Relaxed structures from a DFT study of Ti on Hf's site in HfO2 (P21/c)

They can include metastable forms and reference structures, such as a clean host or a free molecule. Learned potentials proposed many of the starting structures, and made any amorphous part.

A periodic cell (Hf47O96Ti, charge -2, net moment 2 μB), relaxed in HSE06:
144
Lattice="-4.2489 10.3633 -5.2169 4.2489 10.3633 5.2169 11.0918 -5.1816 -5.2374" pbc="T T T"
Hf 7.758 5.422 -8.944
O 6.165 6.514 -7.954
O 6.639 3.826 -7.732
O 6.639 9.024 -7.724
O 8.478 0.866 -7.051
O 3.368 6.048 -7.032
O 8.463 6.034 -7.023
O 8.471 11.249 -7.018
Hf 5.093 4.963 -6.763
Hf 5.079 10.156 -6.76
Hf 7.315 2.374 -6.326
Hf 2.188 7.556 -6.304
Hf 7.304 7.553 -6.319
O 9.007 -1.711 -6.033
O 9.027 3.449 -6.041
O 3.914 3.457 -6.041
O -1.207 8.644 -6.018
O 3.909 8.641 -6.032
O 9.004 8.641 -6.018
O 10.808 -3.921 -5.354
O 10.848 1.264 -5.364
O 0.677 11.556 -5.357
O 10.854 11.617 -5.356
O 5.742 1.257 -5.349
O 0.628 6.424 -5.335
O 5.735 6.435 -5.345
O 10.836 6.446 -5.322
O 5.749 11.616 -5.341
O 6.225 3.927 -5.131
O 1.106 9.075 -5.097
O 6.214 9.108 -5.112
O 8.048 1.718 -4.432
O 2.937 6.899 -4.424
O 8.037 6.906 -4.42
O -2.214 12.061 -4.428
O 2.963 12.077 -4.429
O 8.046 12.095 -4.418
Hf 9.773 -2.377 -4.153
Hf 9.772 2.802 -4.157
Ti -0.409 13.172 -4.165
Hf 9.777 13.169 -4.158
Hf 4.658 2.811 -4.147
Hf -0.461 7.986 -4.13
Hf 4.645 7.997 -4.137
Hf 9.762 7.986 -4.145
Hf 4.651 13.172 -4.149
Hf 6.871 0.219 -3.699
Hf 12.024 0.201 -3.699
Hf 1.762 5.39 -3.693
Hf 6.866 5.394 -3.708
Hf 11.986 5.406 -3.713
Hf 1.728 10.618 -3.698
Hf 6.875 10.581 -3.707
Hf 11.979 10.573 -3.726
Hf 6.872 15.761 -3.702
O 8.584 -0.875 -3.428
O 3.488 4.322 -3.438
O 8.596 4.316 -3.436
O -1.638 9.477 -3.404
O 3.47 9.493 -3.416
O 8.588 9.497 -3.419
O 3.492 14.681 -3.427
O 8.593 14.679 -3.433
O 5.3 1.334 -2.743
O 10.41 1.341 -2.733
O 0.185 6.506 -2.729
O 5.314 6.525 -2.733
O 10.415 6.518 -2.727
O 5.32 11.704 -2.733
O 10.416 11.685 -2.746
O 5.31 16.883 -2.73
O 0.216 11.638 -2.649
O 5.785 -1.336 -2.5
O 5.79 3.839 -2.544
O 0.666 3.853 -2.5
O 10.904 3.851 -2.515
O 0.677 9.009 -2.499
O 5.789 9.033 -2.504
O 10.894 9.026 -2.505
O 5.794 14.214 -2.502
O 0.749 14.262 -2.455
O 2.514 0.865 -1.821
O 7.617 0.868 -1.827
O 7.613 6.042 -1.817
O 2.505 6.067 -1.817
O 12.724 6.059 -1.823
O 7.616 11.23 -1.81
O 2.546 11.274 -1.825
O 2.521 16.434 -1.821
Hf -0.903 15.291 -1.572
Hf 4.229 -0.219 -1.517
Hf 4.225 4.941 -1.51
Hf -0.889 4.961 -1.524
Hf 9.329 4.957 -1.539
Hf 9.332 10.146 -1.532
Hf -0.878 10.169 -1.531
Hf 4.215 10.151 -1.538
Hf 4.208 15.327 -1.535
Hf 6.411 2.383 -1.073
Hf 11.553 2.379 -1.102
Hf 6.43 7.546 -1.088
Hf 1.327 7.555 -1.091
Hf 11.547 7.557 -1.094
Hf 1.307 12.743 -1.113
Hf 6.439 12.741 -1.094
Hf 1.326 17.907 -1.097
Hf 1.381 2.382 -1.041
O 3.043 3.489 -0.85
O 8.191 3.434 -0.833
O 13.272 3.47 -0.821
O 8.155 8.634 -0.82
O 3.039 8.66 -0.804
O 3.052 13.827 -0.801
O 9.981 6.434 -0.124
O 4.845 6.455 -0.118
O 4.881 11.619 -0.119
O 5.477 3.965 0.019
O 0.226 3.932 0.113
O 10.477 3.932 0.102
O 0.24 9.121 0.111
O 5.357 9.109 0.107
O 10.455 9.105 0.105
O 0.23 14.274 0.125
O 5.363 14.279 0.11
O 0.246 19.476 0.107
O 2.053 6.938 0.808
O 7.172 6.891 0.788
O 12.288 6.908 0.793
O 2.072 12.077 0.793
O 7.188 12.085 0.792
O 2.071 17.25 0.794
Hf 3.787 7.992 1.084
Hf 8.881 7.978 1.076
Hf 3.788 13.166 1.084
Hf 5.966 5.348 1.504
Hf 6.01 10.583 1.521
O 2.595 4.365 1.827
O 2.613 9.505 1.806
O 7.725 9.488 1.791
O 2.601 14.661 1.807
O 4.44 6.53 2.49
O 4.447 11.696 2.492
O 4.924 9.033 2.717
Hf 3.363 10.16 3.695

A periodic cell (Hf47O96Ti, charge -1, net moment 1 μB), relaxed in HSE06:
144
Lattice="-4.2489 10.3633 -5.2169 4.2489 10.3633 5.2169 11.0918 -5.1816 -5.2374" pbc="T T T"
Hf 7.757 5.418 -8.939
O 6.168 6.516 -7.956
O 6.645 3.839 -7.73
O 6.645 9.027 -7.726
O 8.483 0.871 -7.047
O 8.469 6.045 -7.033
O 3.368 6.054 -7.036
O 8.486 11.233 -7.042
Hf 5.09 4.966 -6.759
Hf 5.079 10.154 -6.758
Hf 7.314 2.378 -6.322
Hf 2.188 7.557 -6.308
Hf 7.303 7.557 -6.317
O 9.015 -1.714 -6.033
O 3.907 3.467 -6.029
O 9.027 3.461 -6.037
O -1.207 8.645 -6.021
O 3.907 8.643 -6.03
O 9.013 8.644 -6.024
O 10.841 -3.92 -5.352
O 10.856 1.256 -5.355
O 10.856 11.618 -5.354
O 5.741 1.259 -5.346
O 0.625 6.433 -5.336
O 5.736 6.438 -5.343
O 10.845 6.443 -5.342
O 0.632 11.605 -5.346
O 5.744 11.621 -5.346
O 6.22 3.926 -5.121
O 1.102 9.101 -5.105
O 6.214 9.109 -5.114
O 8.052 1.717 -4.433
O 2.934 6.896 -4.421
O 8.044 6.903 -4.425
O -2.175 12.069 -4.422
O 2.947 12.081 -4.426
O 8.052 12.083 -4.432
Hf 9.772 2.803 -4.153
Ti -0.488 13.186 -4.177
Hf 9.774 13.171 -4.154
Hf 9.768 -2.375 -4.149
Hf 4.653 2.809 -4.143
Hf -0.461 7.989 -4.134
Hf 4.641 7.998 -4.136
Hf 9.763 7.988 -4.147
Hf 4.651 13.172 -4.148
Hf 6.87 0.22 -3.701
Hf 12.02 0.196 -3.708
Hf 1.76 5.39 -3.692
Hf 6.868 5.398 -3.705
Hf 11.988 5.403 -3.717
Hf 1.721 10.619 -3.704
Hf 6.873 10.581 -3.708
Hf 11.985 10.578 -3.719
Hf 6.871 15.76 -3.705
O 8.584 -0.874 -3.424
O 3.473 4.302 -3.409
O 8.591 4.31 -3.428
O -1.641 9.48 -3.406
O 3.462 9.497 -3.42
O 8.587 9.492 -3.419
O 3.483 14.677 -3.422
O 8.589 14.672 -3.428
O 5.301 1.337 -2.736
O 10.425 1.33 -2.74
O 0.193 6.514 -2.726
O 5.306 6.52 -2.729
O 10.419 6.516 -2.735
O 0.178 11.703 -2.711
O 5.311 11.701 -2.735
O 10.421 11.692 -2.742
O 5.307 16.882 -2.731
O 5.784 -1.334 -2.501
O 0.674 3.847 -2.492
O 5.787 3.847 -2.517
O 10.901 3.845 -2.514
O 0.672 9.028 -2.499
O 5.782 9.033 -2.505
O 10.898 9.028 -2.509
O 0.698 14.234 -2.487
O 5.788 14.213 -2.505
O 2.504 0.869 -1.821
O 7.613 0.875 -1.82
O 2.499 6.046 -1.803
O 7.616 6.052 -1.819
O 12.729 6.057 -1.825
O 7.618 11.238 -1.819
O 2.506 11.252 -1.82
O 2.506 16.419 -1.814
Hf 4.222 -0.211 -1.52
Hf 4.223 4.949 -1.509
Hf -0.889 4.962 -1.522
Hf 9.331 4.96 -1.539
Hf 9.333 10.147 -1.534
Hf -0.886 10.167 -1.534
Hf 4.207 10.151 -1.541
Hf -0.887 15.305 -1.547
Hf 4.211 15.328 -1.532
Hf 1.358 2.373 -1.057
Hf 6.413 2.383 -1.074
Hf 11.559 2.371 -1.107
Hf 1.325 7.556 -1.09
Hf 6.434 7.552 -1.091
Hf 11.551 7.556 -1.098
Hf 1.307 12.747 -1.115
Hf 6.438 12.74 -1.095
Hf 1.327 17.914 -1.093
O 3.067 3.45 -0.79
O 8.162 3.459 -0.816
O 13.274 3.464 -0.823
O 3.041 8.648 -0.807
O 8.153 8.642 -0.815
O 3.046 13.824 -0.808
O 4.862 6.442 -0.118
O 9.985 6.435 -0.126
O 4.874 11.62 -0.124
O 0.237 3.925 0.115
O 5.378 3.931 0.08
O 10.473 3.926 0.098
O 0.244 9.113 0.112
O 5.352 9.107 0.105
O 10.461 9.106 0.103
O 0.237 14.283 0.117
O 5.355 14.285 0.11
O 0.244 19.476 0.11
O 2.07 6.907 0.801
O 7.176 6.893 0.791
O 12.295 6.901 0.787
O 2.068 12.081 0.793
O 7.186 12.081 0.788
O 2.073 17.258 0.797
Hf 3.789 7.989 1.082
Hf 8.887 7.983 1.076
Hf 3.783 13.165 1.081
Hf 5.981 5.362 1.511
Hf 6.007 10.581 1.516
O 2.624 4.297 1.814
O 2.612 9.495 1.805
O 7.723 9.491 1.795
O 2.61 14.669 1.807
O 4.441 6.523 2.49
O 4.442 11.695 2.49
O 4.923 9.03 2.717
Hf 3.361 10.154 3.693

A periodic cell (Hf47O96Ti, charge +1, net moment 1 μB), relaxed in HSE06:
144
Lattice="-4.2489 10.3633 -5.2169 4.2489 10.3633 5.2169 11.0918 -5.1816 -5.2374" pbc="T T T"
Hf 7.733 5.398 -8.933
O 6.166 6.515 -7.948
O 6.65 3.854 -7.733
O 6.636 9.035 -7.702
O 8.481 6.063 -7.052
O 8.472 0.873 -7.048
O 3.352 6.058 -6.974
O 8.486 11.247 -7.047
Hf 5.086 4.977 -6.741
Hf 5.067 10.147 -6.739
Hf 7.3 2.382 -6.326
Hf 7.294 7.55 -6.312
Hf 2.201 7.607 -6.349
O 9.006 -1.713 -6.017
O 3.907 3.455 -6.039
O 9.018 3.464 -6.041
O -1.187 8.633 -6.027
O 9.002 8.66 -6.03
O 3.942 8.633 -5.948
O 10.852 6.437 -5.367
O 10.856 11.619 -5.354
O 10.848 -3.926 -5.344
O 5.729 1.271 -5.345
O 10.844 1.254 -5.345
O 0.728 6.439 -5.305
O 5.704 6.472 -5.328
O 0.629 11.604 -5.338
O 5.751 11.608 -5.343
O 6.213 3.944 -5.127
O 1.132 9.082 -5.11
O 6.184 9.079 -5.055
O 8.045 1.714 -4.439
O 3.076 6.927 -4.365
O 8.054 6.895 -4.442
O 2.956 12.034 -4.445
O -2.172 12.081 -4.429
O 8.05 12.097 -4.427
Hf 4.649 2.813 -4.156
Hf 9.767 7.989 -4.158
Hf 9.754 -2.378 -4.137
Hf 9.751 2.813 -4.143
Hf -0.47 7.986 -4.134
Ti 4.759 8.098 -4.123
Hf -0.461 13.176 -4.142
Hf 4.65 13.163 -4.144
Hf 9.765 13.181 -4.147
Hf 6.869 0.224 -3.714
Hf 11.977 0.217 -3.706
Hf 1.69 5.327 -3.659
Hf 6.846 5.43 -3.719
Hf 11.977 5.39 -3.713
Hf 1.758 10.564 -3.719
Hf 6.887 10.593 -3.699
Hf 11.981 10.572 -3.721
Hf 6.863 15.752 -3.703
O 3.476 4.376 -3.473
O 3.502 9.314 -3.457
O 8.566 -0.893 -3.394
O 8.567 4.312 -3.427
O -1.637 9.49 -3.418
O 8.595 9.496 -3.427
O 3.478 14.663 -3.412
O 8.585 14.689 -3.411
O 5.294 6.623 -2.786
O 5.305 1.346 -2.736
O 10.412 1.337 -2.735
O 0.171 6.514 -2.72
O 10.412 6.514 -2.744
O 0.212 11.686 -2.746
O 5.297 11.69 -2.735
O 10.419 11.699 -2.743
O 5.308 16.889 -2.729
O 5.789 -1.328 -2.51
O 0.676 3.86 -2.497
O 5.756 3.873 -2.515
O 10.887 3.851 -2.51
O 0.675 9.025 -2.506
O 5.789 9.049 -2.533
O 10.902 9.026 -2.517
O 0.67 14.203 -2.507
O 5.785 14.211 -2.498
O 2.531 11.206 -1.865
O 2.498 0.869 -1.811
O 7.607 0.869 -1.823
O 7.585 6.047 -1.824
O 2.488 6.07 -1.839
O 12.733 6.068 -1.836
O 7.61 11.23 -1.811
O 2.519 16.419 -1.817
Hf 4.209 -0.211 -1.54
Hf -0.92 4.968 -1.507
Hf 4.211 4.993 -1.547
Hf 9.313 4.967 -1.546
Hf -0.901 10.146 -1.527
Hf 4.237 10.125 -1.526
Hf 9.338 10.148 -1.541
Hf -0.897 15.325 -1.527
Hf 4.225 15.329 -1.53
Hf 1.323 2.372 -1.078
Hf 6.431 2.381 -1.102
Hf 11.553 2.379 -1.103
Hf 1.313 7.562 -1.078
Hf 6.433 7.565 -1.113
Hf 11.545 7.553 -1.101
Hf 1.333 12.721 -1.112
Hf 6.438 12.735 -1.093
Hf 1.327 17.917 -1.094
O 3.046 3.48 -0.83
O 8.147 3.458 -0.811
O 13.264 3.477 -0.81
O 8.155 8.642 -0.826
O 3.031 8.655 -0.797
O 3.042 13.816 -0.819
O 4.871 6.435 -0.142
O 9.978 6.437 -0.13
O 4.871 11.597 -0.123
O 0.231 3.92 0.122
O 5.356 3.919 0.102
O 10.457 3.926 0.106
O 0.232 9.104 0.114
O 5.354 9.099 0.095
O 10.459 9.114 0.095
O 0.246 14.278 0.101
O 5.33 14.268 0.112
O 0.248 19.467 0.109
O 2.072 6.888 0.791
O 7.179 6.898 0.781
O 12.284 6.897 0.801
O 2.074 12.051 0.766
O 7.168 12.106 0.808
O 2.086 17.245 0.786
Hf 3.781 7.985 1.08
Hf 8.89 7.985 1.058
Hf 3.761 13.148 1.072
Hf 6.013 5.394 1.51
Hf 6.003 10.578 1.517
O 2.604 4.302 1.806
O 2.602 9.479 1.815
O 7.728 9.501 1.789
O 2.608 14.656 1.813
O 4.452 6.512 2.485
O 4.441 11.707 2.495
O 4.922 9.031 2.712
Hf 3.351 10.147 3.693

A periodic cell (Hf47O96Ti), relaxed in HSE06:
144
Lattice="-4.2489 10.3633 -5.2169 4.2489 10.3633 5.2169 11.0918 -5.1816 -5.2374" pbc="T T T"
Hf 7.738 5.402 -8.929
O 6.171 6.518 -7.959
O 6.653 3.849 -7.728
O 6.648 9.036 -7.708
O 8.488 0.877 -7.049
O 3.368 6.056 -7.034
O 8.482 6.064 -7.046
O 8.489 11.245 -7.047
Hf 5.09 4.97 -6.747
Hf 5.086 10.138 -6.727
Hf 7.305 2.375 -6.318
Hf 2.212 7.56 -6.305
Hf 7.28 7.554 -6.296
O 9.018 -1.706 -6.024
O 3.91 3.463 -6.029
O 9.022 3.464 -6.034
O -1.196 8.642 -6.02
O 3.926 8.627 -5.958
O 9.005 8.662 -6.024
O 10.858 -3.923 -5.351
O 5.736 6.429 -5.353
O 10.862 6.441 -5.36
O 10.859 11.617 -5.351
O 5.739 1.256 -5.342
O 10.854 1.257 -5.347
O 0.678 6.443 -5.324
O 0.634 11.615 -5.334
O 5.746 11.607 -5.34
O 6.22 3.92 -5.117
O 1.116 9.103 -5.105
O 6.157 9.064 -5.071
O 8.054 1.705 -4.431
O 3.02 6.936 -4.399
O 8.063 6.892 -4.437
O -2.168 12.081 -4.424
O 2.951 12.059 -4.433
O 8.047 12.074 -4.43
Ti 4.556 8.033 -4.157
Hf 9.768 7.991 -4.155
Hf 9.765 -2.375 -4.144
Hf 4.658 2.808 -4.144
Hf 9.756 2.816 -4.141
Hf -0.459 7.991 -4.13
Hf -0.457 13.176 -4.137
Hf 4.658 13.168 -4.141
Hf 9.759 13.167 -4.147
Hf 6.877 0.21 -3.701
Hf 11.984 0.22 -3.706
Hf 1.778 5.407 -3.694
Hf 6.835 5.435 -3.724
Hf 11.989 5.398 -3.714
Hf 1.763 10.575 -3.71
Hf 6.856 10.55 -3.703
Hf 11.989 10.576 -3.714
Hf 6.875 15.758 -3.71
O 3.519 9.408 -3.45
O 8.575 -0.902 -3.387
O 3.48 4.319 -3.426
O 8.572 4.315 -3.428
O -1.635 9.49 -3.409
O 8.589 9.486 -3.421
O 3.48 14.666 -3.413
O 8.589 14.673 -3.424
O 5.273 6.593 -2.787
O 5.315 1.338 -2.73
O 10.416 1.334 -2.731
O 0.197 6.521 -2.726
O 10.422 6.517 -2.743
O 0.21 11.691 -2.736
O 5.302 11.696 -2.733
O 10.424 11.696 -2.738
O 5.308 16.876 -2.732
O 5.795 -1.341 -2.495
O 0.686 3.861 -2.5
O 5.78 3.864 -2.507
O 10.893 3.852 -2.511
O 0.68 9.032 -2.498
O 10.903 9.031 -2.513
O 5.791 9.053 -2.494
O 0.675 14.205 -2.499
O 5.791 14.209 -2.504
O 2.512 0.875 -1.811
O 7.616 0.859 -1.807
O 2.499 6.057 -1.812
O 7.589 6.057 -1.83
O 12.739 6.065 -1.834
O 2.527 11.219 -1.845
O 7.615 11.232 -1.817
O 2.517 16.42 -1.813
Hf 9.315 4.97 -1.551
Hf 4.225 -0.219 -1.53
Hf -0.89 4.969 -1.522
Hf 4.224 4.983 -1.541
Hf 4.247 10.134 -1.524
Hf 9.332 10.146 -1.537
Hf -0.899 10.151 -1.522
Hf -0.894 15.323 -1.522
Hf 4.232 15.331 -1.531
Hf 1.335 2.38 -1.087
Hf 6.442 2.379 -1.098
Hf 11.555 2.374 -1.096
Hf 1.326 7.562 -1.082
Hf 6.427 7.571 -1.122
Hf 11.554 7.557 -1.102
Hf 1.344 12.727 -1.098
Hf 6.448 12.736 -1.096
Hf 1.331 17.918 -1.087
O 3.053 3.474 -0.809
O 8.156 3.461 -0.812
O 13.269 3.468 -0.816
O 8.158 8.642 -0.816
O 3.043 8.652 -0.802
O 3.054 13.823 -0.81
O 4.876 6.442 -0.134
O 9.986 6.437 -0.133
O 4.883 11.613 -0.121
O 0.241 3.924 0.121
O 5.363 3.925 0.107
O 10.463 3.923 0.1
O 0.238 9.108 0.116
O 5.355 9.106 0.113
O 10.468 9.105 0.103
O 0.249 14.282 0.108
O 5.358 14.293 0.11
O 0.243 19.468 0.115
O 2.075 6.898 0.799
O 7.183 6.899 0.784
O 12.301 6.893 0.78
O 2.087 12.067 0.782
O 7.187 12.085 0.796
O 2.085 17.254 0.794
Hf 3.789 7.988 1.083
Hf 8.897 7.981 1.07
Hf 3.795 13.172 1.08
Hf 6.018 5.4 1.512
Hf 6.015 10.581 1.521
O 2.61 4.306 1.81
O 2.612 9.486 1.813
O 7.734 9.493 1.801
O 2.613 14.663 1.81
O 4.452 6.515 2.488
O 4.45 11.705 2.494
O 4.926 9.031 2.722
Hf 3.359 10.148 3.697

A periodic cell (Hf47O96Ti), relaxed in HSE06:
144
Lattice="-4.2489 10.3633 -5.2169 4.2489 10.3633 5.2169 11.0918 -5.1816 -5.2374" pbc="T T T"
Hf 7.754 5.406 -8.926
O 6.172 6.52 -7.958
O 6.662 3.86 -7.733
O 6.655 9.032 -7.731
O 8.503 11.218 -7.078
O 8.487 0.874 -7.044
O 3.372 6.058 -7.044
O 8.475 6.056 -7.045
Hf 5.085 4.968 -6.754
Hf 5.076 10.15 -6.755
Hf 7.311 2.379 -6.319
Hf 2.188 7.555 -6.313
Hf 7.302 7.561 -6.315
O 9.028 -1.722 -6.035
O 3.902 3.475 -6.02
O 9.029 3.473 -6.042
O -1.206 8.644 -6.024
O 3.905 8.645 -6.03
O 9.018 8.651 -6.035
O 10.852 6.441 -5.367
O 5.746 11.621 -5.355
O 10.858 11.612 -5.354
O 10.902 -3.921 -5.34
O 5.742 1.258 -5.346
O 10.858 1.251 -5.35
O 0.623 6.436 -5.338
O 5.737 6.438 -5.342
O 0.62 11.61 -5.349
O 6.217 3.923 -5.112
O 1.103 9.101 -5.112
O 6.214 9.107 -5.116
O 8.062 12.067 -4.451
O 8.056 1.716 -4.439
O 2.938 6.886 -4.426
O 8.05 6.897 -4.434
O -2.096 12.117 -4.394
O 2.947 12.073 -4.432
Hf 9.767 2.812 -4.153
Ti -0.56 13.214 -4.153
Hf 4.651 13.172 -4.15
Hf 9.771 13.171 -4.153
Hf 9.765 -2.373 -4.146
Hf 4.649 2.805 -4.14
Hf -0.458 7.988 -4.14
Hf 4.639 7.996 -4.136
Hf 9.764 7.987 -4.149
Hf 6.87 0.219 -3.707
Hf 11.988 0.21 -3.725
Hf 1.76 5.39 -3.696
Hf 6.868 5.401 -3.702
Hf 11.993 5.4 -3.72
Hf 1.719 10.616 -3.719
Hf 6.873 10.579 -3.709
Hf 11.99 10.58 -3.712
Hf 6.873 15.757 -3.709
O 8.589 -0.874 -3.425
O 3.458 4.279 -3.382
O 8.586 4.306 -3.423
O -1.636 9.499 -3.422
O 3.455 9.495 -3.423
O 8.587 9.485 -3.42
O 3.473 14.667 -3.417
O 8.588 14.662 -3.422
O 10.434 1.326 -2.751
O 0.157 11.773 -2.782
O 5.303 1.336 -2.737
O 0.199 6.519 -2.725
O 5.299 6.515 -2.726
O 10.428 6.514 -2.744
O 5.306 11.698 -2.738
O 10.426 11.704 -2.739
O 5.307 16.877 -2.734
O 5.785 -1.334 -2.506
O 0.678 3.84 -2.49
O 10.899 3.841 -2.515
O 5.78 3.854 -2.486
O 0.664 9.044 -2.502
O 5.776 9.032 -2.506
O 10.901 9.03 -2.511
O 0.674 14.234 -2.489
O 5.787 14.211 -2.509
O 2.501 0.874 -1.812
O 7.615 0.881 -1.824
O 2.499 6.04 -1.803
O 7.622 6.062 -1.825
O 12.741 6.055 -1.829
O 2.473 11.238 -1.825
O 7.623 11.245 -1.829
O 2.499 16.413 -1.813
Hf 4.222 -0.212 -1.525
Hf -0.891 4.962 -1.525
Hf 4.219 4.955 -1.506
Hf 9.331 4.958 -1.538
Hf 9.334 10.147 -1.536
Hf -0.893 10.164 -1.536
Hf 4.199 10.15 -1.547
Hf -0.869 15.315 -1.52
Hf 4.215 15.327 -1.533
Hf 1.344 2.377 -1.084
Hf 6.412 2.371 -1.074
Hf 11.568 2.363 -1.114
Hf 1.326 7.559 -1.093
Hf 6.439 7.555 -1.092
Hf 11.555 7.554 -1.103
Hf 6.438 12.738 -1.098
Hf 1.311 12.751 -1.118
Hf 1.332 17.917 -1.092
O 8.138 3.479 -0.802
O 13.279 3.459 -0.826
O 3.039 8.642 -0.807
O 8.152 8.649 -0.811
O 3.041 13.823 -0.811
O 3.058 3.445 -0.736
O 4.878 6.424 -0.118
O 9.991 6.434 -0.13
O 4.869 11.618 -0.129
O 0.249 3.92 0.117
O 10.473 3.918 0.092
O 0.246 9.106 0.111
O 5.347 9.103 0.104
O 10.468 9.103 0.1
O 0.239 14.286 0.118
O 5.351 14.285 0.108
O 0.242 19.473 0.115
O 5.289 3.881 0.151
O 2.084 6.876 0.788
O 7.179 6.891 0.792
O 12.309 6.89 0.778
O 2.067 12.08 0.789
O 7.185 12.074 0.784
O 2.071 17.266 0.801
Hf 3.791 7.985 1.081
Hf 8.891 7.984 1.075
Hf 3.781 13.162 1.074
Hf 5.988 5.368 1.519
Hf 6.007 10.575 1.511
O 2.651 4.225 1.771
O 2.613 9.483 1.808
O 7.721 9.49 1.798
O 2.617 14.673 1.806
O 4.435 6.514 2.489
O 4.441 11.693 2.489
O 4.923 9.026 2.717
Hf 3.365 10.148 3.691

A periodic cell (Hf47O96Ti, charge -1, net moment 1 μB), relaxed in HSE06:
144
Lattice="-4.2489 10.3633 -5.2169 4.2489 10.3633 5.2169 11.0918 -5.1816 -5.2374" pbc="T T T"
Hf 7.759 5.417 -8.941
O 6.17 6.516 -7.958
O 6.647 3.838 -7.732
O 6.647 9.026 -7.728
O 8.485 0.87 -7.049
O 8.471 6.044 -7.035
O 3.37 6.054 -7.039
O 8.489 11.233 -7.044
Hf 5.092 4.965 -6.761
Hf 5.081 10.154 -6.76
Hf 7.316 2.377 -6.324
Hf 2.19 7.556 -6.31
Hf 7.305 7.556 -6.319
O 9.017 -1.715 -6.035
O 3.909 3.467 -6.031
O 9.029 3.46 -6.039
O -1.205 8.645 -6.023
O 3.909 8.643 -6.032
O 9.015 8.644 -6.026
O 10.843 -3.921 -5.354
O 10.858 1.255 -5.357
O 10.859 11.617 -5.356
O 5.743 1.258 -5.348
O 0.628 6.433 -5.338
O 5.738 6.437 -5.345
O 10.847 6.442 -5.344
O 0.634 11.604 -5.348
O 5.746 11.62 -5.348
O 6.222 3.925 -5.123
O 1.105 9.1 -5.107
O 6.216 9.109 -5.116
O 8.054 1.716 -4.435
O 2.936 6.895 -4.423
O 8.046 6.902 -4.427
O -2.173 12.069 -4.424
O 2.949 12.08 -4.428
O 8.054 12.082 -4.434
Hf 9.77 -2.375 -4.151
Hf 9.774 2.803 -4.155
Ti -0.486 13.185 -4.18
Hf 9.776 13.17 -4.156
Hf 4.655 2.808 -4.145
Hf -0.458 7.988 -4.136
Hf 4.644 7.997 -4.138
Hf 9.765 7.987 -4.149
Hf 4.653 13.171 -4.15
Hf 6.872 0.219 -3.703
Hf 12.022 0.195 -3.71
Hf 1.762 5.389 -3.694
Hf 6.87 5.397 -3.707
Hf 11.99 5.402 -3.719
Hf 1.723 10.618 -3.706
Hf 6.876 10.58 -3.71
Hf 11.988 10.577 -3.721
Hf 6.873 15.76 -3.707
O 8.587 -0.875 -3.426
O 3.475 4.301 -3.411
O 8.593 4.309 -3.43
O -1.639 9.479 -3.408
O 3.464 9.497 -3.422
O 8.589 9.491 -3.421
O 3.485 14.676 -3.424
O 8.591 14.671 -3.43
O 5.303 1.336 -2.738
O 10.427 1.33 -2.742
O 0.195 6.514 -2.728
O 5.309 6.519 -2.731
O 10.421 6.515 -2.737
O 0.18 11.702 -2.713
O 5.313 11.7 -2.737
O 10.423 11.692 -2.744
O 5.309 16.881 -2.733
O 5.786 -1.334 -2.503
O 0.676 3.846 -2.494
O 5.789 3.847 -2.519
O 10.903 3.845 -2.516
O 0.674 9.027 -2.501
O 5.784 9.032 -2.507
O 10.9 9.027 -2.511
O 0.7 14.233 -2.49
O 5.791 14.212 -2.507
O 2.507 0.868 -1.823
O 7.615 0.874 -1.822
O 2.501 6.045 -1.805
O 7.618 6.051 -1.821
O 12.732 6.056 -1.828
O 7.621 11.237 -1.821
O 2.508 11.251 -1.822
O 2.508 16.419 -1.817
Hf 4.225 -0.212 -1.522
Hf 4.225 4.948 -1.511
Hf -0.887 4.961 -1.524
Hf 9.333 4.959 -1.541
Hf 4.209 10.15 -1.543
Hf 9.335 10.147 -1.536
Hf -0.883 10.166 -1.536
Hf -0.885 15.304 -1.549
Hf 4.213 15.327 -1.534
Hf 1.36 2.372 -1.059
Hf 6.415 2.382 -1.076
Hf 11.561 2.37 -1.109
Hf 1.327 7.556 -1.092
Hf 6.436 7.551 -1.093
Hf 11.553 7.555 -1.1
Hf 1.31 12.746 -1.117
Hf 6.44 12.74 -1.097
Hf 1.33 17.913 -1.095
O 3.069 3.449 -0.792
O 8.164 3.458 -0.818
O 13.276 3.464 -0.825
O 3.043 8.647 -0.809
O 8.156 8.642 -0.817
O 3.048 13.824 -0.81
O 4.864 6.441 -0.12
O 9.987 6.435 -0.128
O 4.876 11.619 -0.126
O 0.239 3.924 0.113
O 5.38 3.93 0.078
O 10.475 3.925 0.096
O 0.246 9.112 0.11
O 5.354 9.107 0.103
O 10.463 9.105 0.101
O 0.239 14.282 0.115
O 5.357 14.284 0.108
O 0.246 19.475 0.108
O 2.072 6.907 0.799
O 7.178 6.892 0.789
O 12.298 6.9 0.785
O 2.071 12.08 0.791
O 7.188 12.08 0.786
O 2.075 17.257 0.795
Hf 3.792 7.989 1.08
Hf 8.889 7.983 1.074
Hf 3.785 13.164 1.079
Hf 5.983 5.361 1.509
Hf 6.009 10.58 1.514
O 2.626 4.296 1.812
O 2.614 9.494 1.803
O 7.725 9.49 1.793
O 2.612 14.668 1.805
O 4.443 6.522 2.488
O 4.444 11.694 2.488
O 4.925 9.03 2.715
Hf 3.363 10.153 3.691
